Relaxed structures: BaSn3O4

In BaSn3O4, every Ba atom was replaced by Ca or Sr. Each began in the structure of BaSn3O4, and the atoms and the lattice relaxed within its symmetry.

BaSn3O4 (P-62c), relaxed in r2SCAN+D3(BJ)-ATM:
{"group": "P-62c", "cell": {"a": 7.648, "c": 6.051}, "sites": [["Ba", "2c", "1/3", "2/3", 0.25], ["O", "2d", "1/3", "2/3", 0.75], ["O", "6g", 0, 0.382, 0], ["Sn", "6h", 0.1631, 0.3446, 0.75]]}

CaSn3O4 (P-62c), unstable to distortion according to a learned potential, relaxed in PBEsol:
{"group": "P-62c", "cell": {"a": 7.261, "c": 5.866}, "sites": [["Ca", "2c", "1/3", "2/3", 0.25], ["O", "2d", "1/3", "2/3", 0.75], ["O", "6g", 0, 0.3962, 0], ["Sn", "6h", 0.1664, 0.3356, 0.75]]}

CaSn3O4 (P-62c), unstable to distortion according to a learned potential, relaxed in r2SCAN:
{"group": "P-62c", "cell": {"a": 7.342, "c": 5.9}, "sites": [["Ca", "2c", "1/3", "2/3", 0.25], ["O", "2d", "1/3", "2/3", 0.75], ["O", "6g", 0, 0.3948, 0], ["Sn", "6h", 0.1647, 0.3392, 0.75]]}

CaSn3O4 (P-62c), unstable to distortion according to a learned potential, relaxed in r2SCAN+D3(BJ)-ATM:
{"group": "P-62c", "cell": {"a": 7.289, "c": 5.878}, "sites": [["Ca", "2c", "1/3", "2/3", 0.25], ["O", "2d", "1/3", "2/3", 0.75], ["O", "6g", 0, 0.3943, 0], ["Sn", "6h", 0.1657, 0.3376, 0.75]]}

SrSn3O4 (P-62c), unstable to distortion according to a learned potential, relaxed in PBEsol:
{"group": "P-62c", "cell": {"a": 7.407, "c": 5.938}, "sites": [["O", "2d", "1/3", "2/3", 0.75], ["O", "6g", 0, 0.3911, 0], ["Sn", "6h", 0.1649, 0.3384, 0.75], ["Sr", "2c", "1/3", "2/3", 0.25]]}

SrSn3O4 (P-62c), unstable to distortion according to a learned potential, relaxed in r2SCAN:
{"group": "P-62c", "cell": {"a": 7.502, "c": 5.97}, "sites": [["O", "2d", "1/3", "2/3", 0.75], ["O", "6g", 0, 0.39, 0], ["Sn", "6h", 0.1632, 0.3424, 0.75], ["Sr", "2c", "1/3", "2/3", 0.25]]}

SrSn3O4 (P-62c), unstable to distortion according to a learned potential, relaxed in r2SCAN+D3(BJ)-ATM:
{"group": "P-62c", "cell": {"a": 7.447, "c": 5.95}, "sites": [["O", "2d", "1/3", "2/3", 0.75], ["O", "6g", 0, 0.3892, 0], ["Sn", "6h", 0.1642, 0.3407, 0.75], ["Sr", "2c", "1/3", "2/3", 0.25]]}

SrSn3O4 (P-62c), held on the lattice of BaSn3O4, relaxed in HSE06:
{"group": "P-62c", "cell": {"a": 7.71, "c": 6.073}, "sites": [["O", "2d", "1/3", "2/3", 0.75], ["O", "6g", 0, 0.3929, 0], ["Sn", "6h", 0.158, 0.3498, 0.75], ["Sr", "2c", "1/3", "2/3", 0.25]]}

SrSn3O4 (P-62c), held on the lattice of BaSn3O4, relaxed in PBEsol:
{"group": "P-62c", "cell": {"a": 7.589, "c": 6.035}, "sites": [["O", "2d", "1/3", "2/3", 0.75], ["O", "6g", 0, 0.3939, 0], ["Sn", "6h", 0.1609, 0.3445, 0.75], ["Sr", "2c", "1/3", "2/3", 0.25]]}

SrSn3O4 (P-62c), held on the lattice of BaSn3O4, relaxed in r2SCAN:
{"group": "P-62c", "cell": {"a": 7.707, "c": 6.069}, "sites": [["O", "2d", "1/3", "2/3", 0.75], ["O", "6g", 0, 0.3939, 0], ["Sn", "6h", 0.1587, 0.3493, 0.75], ["Sr", "2c", "1/3", "2/3", 0.25]]}

SrSn3O4 (P-62c), held on the lattice of BaSn3O4, relaxed in r2SCAN+D3(BJ)-ATM:
{"group": "P-62c", "cell": {"a": 7.648, "c": 6.05}, "sites": [["O", "2d", "1/3", "2/3", 0.75], ["O", "6g", 0, 0.3926, 0], ["Sn", "6h", 0.1599, 0.3473, 0.75], ["Sr", "2c", "1/3", "2/3", 0.25]]}
